Relaxed crystal structures

ScCr2 (I4122), relaxed in r2SCAN:
{"group": "I4_122", "cell": {"a": 5.214, "c": 7.965}, "sites": [["Sc", "4a", 0, 0, 0], ["Cr", "8f", 0.4664, 0.25, 0.125]]}
